Relaxed structures from a DFT study of these cases:
- a 2-atom In cluster on bare α-Al2O3(0001)
- a single In adatom on bare α-Al2O3(0001)
- a 3-atom In cluster on bare α-Al2O3(0001)
- a 4-atom In cluster on bare α-Al2O3(0001)
- a 5-atom In cluster on bare α-Al2O3(0001)
- a 6-atom In cluster on bare α-Al2O3(0001)

They can include metastable forms and reference structures, such as a clean host or a free molecule. Learned potentials proposed many of the starting structures, and made any amorphous part.

A slab (Al56In5O84, net moment 1 μB), relaxed in PBEsol with the first 35 atoms held:
145
Lattice="12.5758 0 0 -6.2879 10.891 0 0 0 25.3" pbc="T T F"
Al 0.001 0 2
Al 8.085 1.556 2
Al 3.594 3.112 2
Al -0.897 4.668 2
Al 7.187 6.224 2
Al 2.696 7.78 2
Al -1.796 9.336 2
O 11.002 0.59 2.137
O 1.299 1.069 2.137
O 3.871 1.453 2.137
O 6.511 2.146 2.137
O 9.383 2.625 2.137
O -0.621 3.009 2.137
O 2.019 3.702 2.137
O 4.892 4.181 2.137
O 7.464 4.565 2.137
O -2.472 5.258 2.137
O 0.401 5.737 2.137
O 2.972 6.121 2.137
O 5.612 6.814 2.137
O -4.091 7.293 2.137
O -1.519 7.677 2.137
O 1.121 8.369 2.137
O 3.994 8.848 2.137
O 6.565 9.233 2.137
O -3.37 9.925 2.137
O -0.498 10.404 2.137
O 2.074 10.789 2.137
Al 5.39 1.038 3.002
Al 0.899 2.593 3.002
Al 8.984 4.149 3.002
Al 4.492 5.705 3.002
Al 0.001 7.261 3.002
Al -4.49 8.817 3.002
Al 3.594 10.373 3.002
Al 2.696 0.519 3.299
Al 10.784 2.074 3.295
Al 6.283 3.63 3.298
Al 1.799 5.183 3.298
Al -2.689 6.747 3.291
Al 5.394 8.299 3.296
Al 0.892 9.855 3.294
O 4.282 0.068 4.276
O 6.803 0.557 4.297
O 9.581 0.952 4.31
O -0.231 1.607 4.303
O 2.293 2.116 4.287
O 5.111 2.494 4.291
O 7.869 3.181 4.295
O 10.385 3.672 4.287
O 0.616 4.036 4.283
O 3.388 4.736 4.296
O 5.911 5.23 4.316
O 8.688 5.597 4.289
O -1.122 6.27 4.296
O 1.399 6.771 4.288
O 4.211 7.175 4.313
O 6.964 7.852 4.284
O -3.094 8.332 4.275
O -0.28 8.703 4.274
O 2.488 9.399 4.291
O 4.986 9.906 4.292
O -4.776 10.271 4.284
Al 8.058 1.572 5.226
Al 3.595 3.107 5.196
Al -0.873 4.649 5.198
Al 7.19 6.261 5.199
Al 2.677 7.766 5.193
Al -1.798 9.334 5.157
Al -6.273 10.878 5.208
Al 8.985 4.154 5.513
Al 3.59 10.384 5.522
Al 5.38 1.033 5.636
Al 0.901 2.586 5.611
Al 4.505 5.704 5.622
Al 0.003 7.247 5.624
Al -4.489 8.832 5.631
O -1.52 7.886 6.449
O 8.4 0.083 6.542
O 1.1 0.965 6.5
O 3.858 1.666 6.47
O 6.701 2.006 6.502
O -0.611 3.211 6.495
O 2.189 3.593 6.504
O 4.725 4.083 6.512
O -2.348 5.13 6.521
O 0.194 5.617 6.487
O 2.994 6.35 6.495
O 5.812 6.704 6.52
O 8.299 7.178 6.46
O 1.318 8.262 6.457
O 6.564 9.451 6.473
O -3.169 9.816 6.455
O -0.669 10.272 6.451
O 11.1 0.453 6.562
O 9.191 2.616 6.551
O 7.568 4.732 6.611
O 3.801 8.859 6.601
Al -2.685 6.785 7.395
Al 0.848 9.817 7.433
Al 2.715 0.489 7.49
Al 1.786 5.194 7.515
Al 10.787 2.089 7.578
Al 6.262 3.591 7.576
Al 5.452 8.312 7.578
Al -1.781 9.316 7.739
Al 3.6 3.085 7.79
Al -0.882 4.684 7.814
Al 7.197 6.274 7.834
Al 2.665 7.763 7.814
Al -6.24 10.867 7.831
Al 8.021 1.534 7.877
Al 8.951 4.114 8.166
Al 3.633 10.365 8.182
O 9.586 1.11 8.628
O -2.041 3.59 8.629
O -1.301 6.248 8.639
O 1.542 6.664 8.622
O -2.955 8.221 8.595
O -0.258 8.845 8.63
O -4.721 10.452 8.643
O -2.158 10.839 8.587
O 6.87 0.411 8.696
O -0.385 1.521 8.666
O 2.491 1.972 8.666
O 5.101 2.658 8.667
O 7.666 3.08 8.673
O 0.625 4.259 8.683
O 3.186 4.624 8.652
O 6.077 5.131 8.674
O 8.761 5.802 8.655
O 4.216 7.368 8.659
O 6.86 7.796 8.691
O 2.269 9.346 8.657
O 5.183 9.783 8.659
Al 0.918 2.591 8.797
Al 4.486 5.7 8.807
Al 5.303 1.056 9.289
Al 0.045 7.201 9.326
Al -4.467 8.872 9.287
In -2.788 6.766 10.471
In 0.93 9.834 10.568
In -2.173 10.354 11.187
In -0.437 7.648 12.102
In -3.482 8.322 12.929

A slab (Al56In5O84, net moment 1 μB), relaxed in rev-vdW-DF2 with the first 35 atoms held:
145
Lattice="12.5758 0 0 -6.2879 10.891 0 0 0 25.3" pbc="T T F"
Al 0.001 0 2
Al 8.085 1.556 2
Al 3.594 3.112 2
Al -0.897 4.668 2
Al 7.187 6.224 2
Al 2.696 7.78 2
Al -1.796 9.336 2
O 11.002 0.59 2.137
O 1.299 1.069 2.137
O 3.871 1.453 2.137
O 6.511 2.146 2.137
O 9.383 2.625 2.137
O -0.621 3.009 2.137
O 2.019 3.702 2.137
O 4.892 4.181 2.137
O 7.464 4.565 2.137
O -2.472 5.258 2.137
O 0.401 5.737 2.137
O 2.972 6.121 2.137
O 5.612 6.814 2.137
O -4.091 7.293 2.137
O -1.519 7.677 2.137
O 1.121 8.369 2.137
O 3.994 8.848 2.137
O 6.565 9.233 2.137
O -3.37 9.925 2.137
O -0.498 10.404 2.137
O 2.074 10.789 2.137
Al 5.39 1.038 3.002
Al 0.899 2.593 3.002
Al 8.984 4.149 3.002
Al 4.492 5.705 3.002
Al 0.001 7.261 3.002
Al -4.49 8.817 3.002
Al 3.594 10.373 3.002
Al 2.697 0.519 3.306
Al 10.785 2.073 3.303
Al 6.282 3.63 3.306
Al 1.799 5.183 3.305
Al -2.689 6.747 3.299
Al 5.393 8.299 3.304
Al 0.891 9.855 3.302
O 4.281 0.066 4.287
O 6.804 0.555 4.306
O 9.58 0.953 4.323
O -0.232 1.606 4.313
O 2.295 2.116 4.297
O 5.111 2.493 4.3
O 7.868 3.179 4.306
O 10.385 3.673 4.297
O 0.616 4.037 4.293
O 3.387 4.736 4.303
O 5.912 5.23 4.324
O 8.688 5.599 4.299
O -1.123 6.269 4.307
O 1.399 6.771 4.297
O 4.211 7.177 4.321
O 6.964 7.851 4.292
O -3.092 8.332 4.285
O -0.282 8.704 4.285
O 2.487 9.399 4.302
O 4.987 9.907 4.303
O -4.775 10.272 4.293
Al 8.056 1.571 5.239
Al 3.595 3.109 5.207
Al -0.874 4.648 5.211
Al 7.189 6.262 5.21
Al 2.676 7.765 5.205
Al -1.797 9.334 5.175
Al -6.27 10.878 5.218
Al 8.984 4.156 5.529
Al 3.589 10.384 5.541
Al 0.902 2.587 5.633
Al 4.505 5.704 5.641
Al 0.002 7.247 5.64
Al -4.487 8.831 5.645
Al 5.378 1.031 5.651
O 1.102 0.961 6.514
O 3.855 1.663 6.49
O 6.699 2.006 6.52
O -0.614 3.212 6.512
O 2.193 3.599 6.52
O 4.726 4.079 6.525
O -2.349 5.133 6.541
O 0.197 5.616 6.508
O 2.991 6.35 6.509
O 5.813 6.707 6.534
O 8.301 7.18 6.481
O -1.52 7.884 6.475
O 1.315 8.263 6.477
O 6.565 9.449 6.491
O -3.171 9.813 6.479
O -0.669 10.274 6.476
O 8.396 0.083 6.562
O 11.101 0.456 6.585
O 9.193 2.62 6.574
O 7.558 4.73 6.624
O 3.807 8.853 6.617
Al -2.685 6.786 7.425
Al 2.716 0.489 7.51
Al 1.789 5.194 7.535
Al 0.845 9.814 7.464
Al 10.793 2.091 7.597
Al 6.255 3.591 7.593
Al 5.454 8.309 7.593
Al 3.596 3.088 7.81
Al -0.878 4.686 7.838
Al 2.668 7.758 7.832
Al -1.782 9.312 7.775
Al -6.234 10.87 7.85
Al 8.016 1.529 7.902
Al 7.191 6.27 7.851
Al 8.952 4.105 8.192
Al 3.639 10.366 8.224
O 1.54 6.666 8.646
O -2.954 8.219 8.644
O -2.157 10.843 8.616
O 6.872 0.411 8.733
O 9.586 1.112 8.656
O -0.379 1.522 8.696
O 2.483 1.98 8.693
O 5.097 2.656 8.689
O 7.662 3.078 8.697
O -2.037 3.592 8.658
O 0.626 4.253 8.714
O 3.193 4.627 8.683
O 6.07 5.133 8.703
O 8.754 5.792 8.671
O -1.295 6.246 8.673
O 4.216 7.362 8.689
O 6.861 7.791 8.716
O -0.26 8.847 8.669
O 2.279 9.342 8.678
O 5.191 9.782 8.684
O -4.719 10.451 8.668
Al 0.916 2.591 8.906
Al 4.485 5.701 8.91
Al 5.305 1.056 9.321
Al -4.47 8.87 9.319
Al 0.047 7.209 9.364
In -2.806 6.665 10.539
In 1.04 9.858 10.661
In -2.186 10.338 11.244
In -0.401 7.583 12.198
In -3.546 8.277 13.055

A slab (Al56In6O84), relaxed in r2SCAN+rVV10 with the first 35 atoms held:
146
Lattice="12.5758 0 0 -6.2879 10.891 0 0 0 25.3" pbc="T T F"
Al 0.001 0 2
Al 8.085 1.556 2
Al 3.594 3.112 2
Al -0.897 4.668 2
Al 7.187 6.224 2
Al 2.696 7.78 2
Al -1.796 9.336 2
O 11.002 0.59 2.137
O 1.299 1.069 2.137
O 3.871 1.453 2.137
O 6.511 2.146 2.137
O 9.383 2.625 2.137
O -0.621 3.009 2.137
O 2.019 3.702 2.137
O 4.892 4.181 2.137
O 7.464 4.565 2.137
O -2.472 5.258 2.137
O 0.401 5.737 2.137
O 2.972 6.121 2.137
O 5.612 6.814 2.137
O -4.091 7.293 2.137
O -1.519 7.677 2.137
O 1.121 8.369 2.137
O 3.994 8.848 2.137
O 6.565 9.233 2.137
O -3.37 9.925 2.137
O -0.498 10.404 2.137
O 2.074 10.789 2.137
Al 5.39 1.038 3.002
Al 0.899 2.593 3.002
Al 8.984 4.149 3.002
Al 4.492 5.705 3.002
Al 0.001 7.261 3.002
Al -4.49 8.817 3.002
Al 3.594 10.373 3.002
Al 2.698 0.528 3.284
Al 10.777 2.073 3.284
Al 6.288 3.628 3.285
Al 1.801 5.181 3.282
Al -2.701 6.735 3.279
Al 5.389 8.3 3.285
Al 0.907 9.861 3.279
O 4.259 0.056 4.29
O 6.781 0.552 4.264
O 9.598 0.919 4.265
O -0.212 1.635 4.275
O 2.289 2.13 4.272
O 5.093 2.487 4.275
O 7.868 3.181 4.269
O 10.379 3.674 4.271
O 0.603 4.074 4.301
O 3.374 4.735 4.277
O 5.89 5.226 4.275
O 8.695 5.616 4.293
O -1.105 6.285 4.285
O 1.408 6.792 4.287
O 4.217 7.154 4.275
O 6.989 7.835 4.288
O -3.066 8.338 4.306
O -0.293 8.705 4.281
O 2.478 9.376 4.289
O 5.015 9.886 4.298
O -4.773 10.264 4.291
Al 0.007 0.037 5.191
Al 8.082 1.552 5.15
Al 3.586 3.116 5.178
Al -0.931 4.65 5.185
Al 7.165 6.202 5.196
Al 2.737 7.765 5.19
Al -1.78 9.358 5.193
Al 0.014 7.258 5.477
Al -4.485 8.81 5.516
Al 5.374 1.059 5.62
Al 0.901 2.614 5.603
Al 8.971 4.133 5.622
Al 4.495 5.698 5.598
Al 3.608 10.371 5.622
O 8.346 0.098 6.423
O 3.84 1.672 6.449
O 6.701 2.033 6.432
O 9.199 2.498 6.428
O -0.706 10.286 6.45
O 11.213 0.478 6.454
O 1.113 0.991 6.474
O -0.615 3.252 6.481
O 2.187 3.617 6.487
O 4.708 4.085 6.464
O 7.471 4.799 6.477
O -2.282 5.153 6.45
O 2.99 6.337 6.475
O 5.79 6.69 6.484
O 8.329 7.243 6.533
O 1.221 8.236 6.537
O 3.788 8.731 6.483
O 6.657 9.39 6.543
O 0.212 5.76 6.581
O -1.41 7.838 6.567
O -3.221 9.749 6.551
Al -2.702 6.68 7.447
Al 0.906 9.914 7.392
Al 2.71 0.567 7.536
Al 10.735 2.075 7.483
Al 6.294 3.597 7.459
Al 1.828 5.19 7.534
Al 5.386 8.28 7.526
Al 8.075 1.551 7.716
Al 12.556 0.027 7.792
Al 3.614 3.106 7.755
Al -0.954 4.627 7.816
Al 7.203 6.169 7.822
Al 2.727 7.8 7.808
Al -1.769 9.401 7.834
Al 0.024 7.238 8.05
Al -4.515 8.842 8.212
O 9.585 1.081 8.549
O 4.142 0.036 8.621
O 6.909 0.442 8.586
O -0.422 1.551 8.639
O 2.47 2.039 8.647
O 5.131 2.663 8.55
O 7.698 3.078 8.566
O 10.475 3.553 8.607
O 0.603 4.255 8.636
O 3.212 4.63 8.642
O -1.296 6.225 8.63
O 1.571 6.698 8.601
O 6.816 7.728 8.607
O -2.929 8.216 8.623
O -0.225 8.893 8.634
O 2.316 9.365 8.632
O 5.144 9.783 8.583
O -4.758 10.493 8.594
O 6.067 5.081 8.659
O 8.753 5.736 8.668
O 4.226 7.352 8.668
Al 0.889 2.602 8.825
Al 4.505 5.694 8.835
Al 3.662 10.39 9.211
Al 5.37 1.104 9.283
Al 8.952 4.06 9.31
In 0.891 9.87 10.482
In -2.551 6.878 10.561
In 6.89 2.857 11.121
In 9.4 1.129 11.325
In 5.441 0.646 12.435
In 9.16 3.854 12.535

A slab (Al56In6O84), relaxed in r2SCAN+rVV10 with the first 35 atoms held:
146
Lattice="12.5758 0 0 -6.2879 10.891 0 0 0 25.3" pbc="T T F"
Al 0.001 0 2
Al 8.085 1.556 2
Al 3.594 3.112 2
Al -0.897 4.668 2
Al 7.187 6.224 2
Al 2.696 7.78 2
Al -1.796 9.336 2
O 11.002 0.59 2.137
O 1.299 1.069 2.137
O 3.871 1.453 2.137
O 6.511 2.146 2.137
O 9.383 2.625 2.137
O -0.621 3.009 2.137
O 2.019 3.702 2.137
O 4.892 4.181 2.137
O 7.464 4.565 2.137
O -2.472 5.258 2.137
O 0.401 5.737 2.137
O 2.972 6.121 2.137
O 5.612 6.814 2.137
O -4.091 7.293 2.137
O -1.519 7.677 2.137
O 1.121 8.369 2.137
O 3.994 8.848 2.137
O 6.565 9.233 2.137
O -3.37 9.925 2.137
O -0.498 10.404 2.137
O 2.074 10.789 2.137
Al 5.39 1.038 3.002
Al 0.899 2.593 3.002
Al 8.984 4.149 3.002
Al 4.492 5.705 3.002
Al 0.001 7.261 3.002
Al -4.49 8.817 3.002
Al 3.594 10.373 3.002
Al 2.686 0.52 3.28
Al 10.785 2.065 3.28
Al 6.287 3.637 3.279
Al 1.801 5.189 3.284
Al -2.695 6.746 3.28
Al 5.39 8.301 3.288
Al 0.903 9.847 3.283
O 4.284 0.056 4.277
O 6.786 0.562 4.283
O 9.593 0.946 4.282
O -0.206 1.625 4.272
O 2.319 2.117 4.292
O 5.098 2.489 4.278
O 7.861 3.15 4.296
O 10.382 3.681 4.277
O 0.624 4.048 4.277
O 3.386 4.737 4.275
O 5.915 5.221 4.296
O 8.686 5.586 4.281
O -1.129 6.279 4.3
O 1.392 6.789 4.286
O 4.209 7.148 4.28
O 6.967 7.846 4.277
O -3.096 8.33 4.27
O -0.299 8.727 4.299
O 2.475 9.402 4.281
O 4.991 9.901 4.274
O -4.775 10.271 4.273
Al 8.091 1.519 5.201
Al 3.597 3.145 5.187
Al -0.871 4.657 5.175
Al 7.189 6.253 5.197
Al 2.701 7.782 5.185
Al -1.834 9.315 5.177
Al -6.287 10.89 5.176
Al 5.378 1.036 5.485
Al 8.977 4.139 5.485
Al 0.913 2.594 5.612
Al 4.501 5.714 5.604
Al -0.001 7.274 5.603
Al -4.514 8.818 5.623
Al 3.609 10.36 5.625
O 11.202 0.499 6.446
O -0.621 3.234 6.441
O 8.292 7.186 6.449
O -3.181 9.822 6.442
O 8.389 0.138 6.472
O 1.111 0.967 6.461
O 3.918 1.625 6.508
O 6.597 1.978 6.542
O 9.197 2.569 6.506
O 2.223 3.58 6.476
O 4.71 4.088 6.48
O 0.189 5.635 6.473
O 2.979 6.321 6.485
O 5.81 6.689 6.485
O -1.519 7.91 6.483
O 1.292 8.271 6.483
O 3.815 8.728 6.455
O 6.563 9.47 6.467
O 7.553 4.705 6.557
O -2.39 5.086 6.568
O -0.69 10.415 6.577
Al 2.642 0.494 7.387
Al 10.842 2.043 7.392
Al 1.796 5.176 7.495
Al -2.736 6.8 7.543
Al 5.399 8.348 7.507
Al 0.956 9.848 7.545
Al 6.268 3.635 7.568
Al 0.004 0.005 7.792
Al 8.135 1.515 7.836
Al 3.571 3.121 7.789
Al -0.867 4.66 7.779
Al 7.177 6.299 7.816
Al 2.716 7.797 7.765
Al -1.829 9.321 7.79
Al 5.455 1.037 8.081
Al 8.946 4.212 8.073
O 4.097 0.029 8.589
O 6.975 0.437 8.622
O 9.681 1.093 8.639
O -0.365 1.586 8.626
O 2.426 1.989 8.628
O 5.094 2.651 8.598
O 7.737 3.084 8.588
O 10.507 3.54 8.581
O 0.634 4.218 8.605
O 6.058 5.137 8.638
O 8.7 5.827 8.609
O -1.291 6.199 8.615
O 1.576 6.674 8.618
O 4.226 7.372 8.636
O 6.799 7.821 8.61
O -2.974 8.272 8.625
O -0.288 8.915 8.63
O 2.34 9.316 8.613
O 5.132 9.824 8.6
O -4.73 10.455 8.632
O 3.192 4.638 8.654
Al 4.485 5.717 8.819
Al 0.006 7.264 8.817
Al 0.904 2.642 9.268
Al -4.507 8.794 9.28
Al 3.597 10.308 9.276
In 3 0.584 10.448
In 10.455 2.316 10.467
In -5.052 9.439 11.919
In 4.452 10.444 11.887
In 0.588 1.847 12.036
In 6.243 10.8 14.029

A slab (Al56In6O84), relaxed in r2SCAN+rVV10 with the first 35 atoms held:
146
Lattice="12.5758 0 0 -6.2879 10.891 0 0 0 25.3" pbc="T T F"
Al 0.001 0 2
Al 8.085 1.556 2
Al 3.594 3.112 2
Al -0.897 4.668 2
Al 7.187 6.224 2
Al 2.696 7.78 2
Al -1.796 9.336 2
O 11.002 0.59 2.137
O 1.299 1.069 2.137
O 3.871 1.453 2.137
O 6.511 2.146 2.137
O 9.383 2.625 2.137
O -0.621 3.009 2.137
O 2.019 3.702 2.137
O 4.892 4.181 2.137
O 7.464 4.565 2.137
O -2.472 5.258 2.137
O 0.401 5.737 2.137
O 2.972 6.121 2.137
O 5.612 6.814 2.137
O -4.091 7.293 2.137
O -1.519 7.677 2.137
O 1.121 8.369 2.137
O 3.994 8.848 2.137
O 6.565 9.233 2.137
O -3.37 9.925 2.137
O -0.498 10.404 2.137
O 2.074 10.789 2.137
Al 5.39 1.038 3.002
Al 0.899 2.593 3.002
Al 8.984 4.149 3.002
Al 4.492 5.705 3.002
Al 0.001 7.261 3.002
Al -4.49 8.817 3.002
Al 3.594 10.373 3.002
Al 2.701 0.518 3.288
Al 10.787 2.076 3.274
Al 6.282 3.629 3.286
Al 1.793 5.185 3.29
Al -2.69 6.749 3.29
Al 5.398 8.297 3.282
Al 0.887 9.853 3.286
O 4.288 0.066 4.272
O 6.811 0.558 4.289
O 9.579 0.946 4.288
O -0.236 1.605 4.285
O 2.291 2.112 4.273
O 5.106 2.511 4.29
O 7.873 3.183 4.269
O 10.384 3.679 4.274
O 0.615 4.034 4.268
O 3.393 4.738 4.287
O 5.91 5.243 4.306
O 8.693 5.602 4.287
O -1.123 6.263 4.303
O 1.41 6.766 4.299
O 4.193 7.174 4.311
O 6.958 7.838 4.29
O -3.095 8.335 4.275
O -0.282 8.697 4.273
O 2.483 9.398 4.281
O 4.991 9.908 4.269
O -4.775 10.263 4.267
Al 8.061 1.582 5.192
Al 3.572 3.101 5.192
Al -0.867 4.644 5.185
Al 7.209 6.245 5.225
Al 2.66 7.784 5.214
Al -1.79 9.332 5.173
Al -6.256 10.88 5.164
Al 8.983 4.154 5.496
Al 4.494 5.713 5.525
Al 3.588 10.38 5.47
Al 5.387 1.03 5.637
Al 0.91 2.587 5.625
Al -0.02 7.239 5.646
Al -4.477 8.827 5.628
O 3.867 1.69 6.445
O -0.634 3.216 6.441
O 6.552 9.458 6.447
O 11.092 0.442 6.524
O 1.08 0.946 6.452
O 6.72 2.027 6.454
O 9.203 2.579 6.481
O 2.201 3.598 6.455
O 7.558 4.737 6.55
O 0.198 5.587 6.483
O 5.757 6.701 6.527
O 8.265 7.203 6.49
O -1.552 7.881 6.454
O 1.312 8.227 6.472
O 3.811 8.86 6.529
O -3.183 9.834 6.453
O -0.667 10.277 6.452
O 8.459 0.069 6.561
O 4.723 4.18 6.551
O -2.393 5.084 6.572
O 3.045 6.32 6.572
Al 10.805 2.097 7.404
Al 2.704 0.513 7.478
Al -2.698 6.798 7.517
Al 5.429 8.336 7.453
Al 6.284 3.616 7.572
Al 1.74 5.117 7.58
Al 0.832 9.827 7.558
Al -1.81 9.354 7.747
Al 0.036 0.002 7.767
Al 8.017 1.561 7.814
Al 3.572 3.067 7.799
Al -0.869 4.651 7.813
Al 7.205 6.314 7.889
Al 2.593 7.746 7.852
Al 3.542 10.357 8.033
Al 8.962 4.222 8.126
Al 4.463 5.665 8.215
O 4.123 0.004 8.581
O 6.907 0.453 8.612
O 9.614 1.121 8.582
O -0.412 1.554 8.587
O 2.426 1.98 8.582
O 5.118 2.648 8.596
O 7.728 3.112 8.61
O 10.504 3.533 8.613
O 3.173 4.617 8.619
O 6.053 5.158 8.608
O 8.73 5.846 8.647
O -1.285 6.201 8.573
O 4.222 7.355 8.597
O -2.954 8.273 8.642
O -0.31 8.863 8.608
O 2.29 9.315 8.613
O 5.113 9.807 8.605
O -4.764 10.457 8.617
O 0.597 4.141 8.68
O 1.472 6.648 8.677
O 6.796 7.863 8.693
Al 5.396 1.053 9.221
Al 0.922 2.521 9.233
Al -0.069 7.253 9.214
Al -4.461 8.886 9.358
In 10.446 2.043 10.507
In 5.039 8.333 10.618
In -2.143 7.754 11.024
In 1.147 0.516 11.18
In 4.191 0.013 11.355
In -4.35 8.987 12.417

A slab (Al56In6O84), relaxed in r2SCAN+rVV10 with the first 35 atoms held:
146
Lattice="12.5758 0 0 -6.2879 10.891 0 0 0 25.3" pbc="T T F"
Al 0.001 0 2
Al 8.085 1.556 2
Al 3.594 3.112 2
Al -0.897 4.668 2
Al 7.187 6.224 2
Al 2.696 7.78 2
Al -1.796 9.336 2
O 11.002 0.59 2.137
O 1.299 1.069 2.137
O 3.871 1.453 2.137
O 6.511 2.146 2.137
O 9.383 2.625 2.137
O -0.621 3.009 2.137
O 2.019 3.702 2.137
O 4.892 4.181 2.137
O 7.464 4.565 2.137
O -2.472 5.258 2.137
O 0.401 5.737 2.137
O 2.972 6.121 2.137
O 5.612 6.814 2.137
O -4.091 7.293 2.137
O -1.519 7.677 2.137
O 1.121 8.369 2.137
O 3.994 8.848 2.137
O 6.565 9.233 2.137
O -3.37 9.925 2.137
O -0.498 10.404 2.137
O 2.074 10.789 2.137
Al 5.39 1.038 3.002
Al 0.899 2.593 3.002
Al 8.984 4.149 3.002
Al 4.492 5.705 3.002
Al 0.001 7.261 3.002
Al -4.49 8.817 3.002
Al 3.594 10.373 3.002
Al 2.687 0.52 3.286
Al 10.779 2.072 3.289
Al 6.292 3.638 3.288
Al 1.802 5.182 3.283
Al -2.706 6.74 3.285
Al 5.397 8.299 3.287
Al 0.906 9.856 3.272
O 4.281 0.07 4.27
O 6.79 0.569 4.275
O 9.596 0.923 4.269
O -0.202 1.628 4.285
O 2.316 2.129 4.306
O 5.097 2.491 4.287
O 7.855 3.152 4.303
O 10.381 3.655 4.289
O 0.602 4.063 4.312
O 3.369 4.734 4.284
O 5.888 5.225 4.274
O 8.697 5.586 4.273
O -1.108 6.282 4.282
O 1.398 6.798 4.271
O 4.21 7.154 4.267
O 6.984 7.842 4.27
O -3.067 8.333 4.289
O -0.301 8.723 4.289
O 2.458 9.385 4.284
O 4.988 9.895 4.274
O -4.771 10.278 4.28
Al 8.114 1.534 5.183
Al 3.605 3.142 5.212
Al -0.937 4.654 5.204
Al 7.191 6.22 5.172
Al 2.729 7.771 5.16
Al -1.818 9.36 5.189
Al 6.285 10.887 5.184
Al 5.386 1.045 5.494
Al -0.004 7.261 5.466
Al 0.898 2.596 5.584
Al 8.959 4.133 5.64
Al 4.507 5.717 5.624
Al -4.495 8.804 5.63
Al 3.611 10.372 5.62
O 8.349 0.107 6.441
O 2.958 6.349 6.444
O 3.773 8.731 6.448
O 6.558 9.455 6.439
O -3.16 9.8 6.449
O 11.187 0.496 6.456
O 1.13 1.008 6.508
O 9.176 2.482 6.48
O -0.591 3.23 6.539
O 2.193 3.6 6.511
O 4.684 4.092 6.481
O 7.43 4.77 6.458
O -2.29 5.128 6.466
O 0.224 5.744 6.54
O 5.8 6.722 6.453
O 8.314 7.166 6.453
O 1.206 8.219 6.53
O -0.679 10.36 6.482
O 3.958 1.626 6.554
O 6.586 1.972 6.576
O -1.417 7.846 6.562
Al 1.843 5.213 7.446
Al 0.924 9.88 7.404
Al 2.68 0.502 7.539
Al 10.734 2.023 7.547
Al 6.283 3.688 7.514
Al 5.401 8.295 7.472
Al -2.76 6.714 7.554
Al 7.173 6.243 7.746
Al 8.117 1.542 7.811
Al -0.993 4.637 7.825
Al 2.733 7.786 7.76
Al -1.863 9.344 7.812
Al 6.278 10.851 7.766
Al 3.609 3.206 7.857
Al -0.052 7.25 8.016
Al 5.366 1.113 8.121
O 4.127 0.004 8.601
O 6.911 0.426 8.615
O -0.425 1.494 8.636
O 2.478 2.04 8.627
Al 0.876 2.562 8.598
O 5.13 2.739 8.641
O 7.699 3.091 8.578
O 0.62 4.257 8.629
O 6.026 5.164 8.647
O 8.673 5.754 8.61
O -1.299 6.202 8.605
O 1.52 6.7 8.605
O 4.221 7.348 8.605
O 6.818 7.785 8.584
O -2.972 8.234 8.611
O -0.266 8.903 8.583
O 2.288 9.338 8.586
O 5.131 9.768 8.57
O -4.764 10.441 8.596
O 9.592 1.039 8.667
O 10.47 3.539 8.673
O 3.201 4.747 8.681
Al 8.926 4.144 9.196
Al -4.484 8.839 9.208
Al 3.626 10.309 9.215
Al 4.508 5.776 9.342
In 0.559 9.83 10.5
In 1.428 5.447 10.658
In 6.824 4.633 11.007
In 3.815 8.306 11.198
In 6.829 7.84 11.326
In 4.596 5.875 12.395
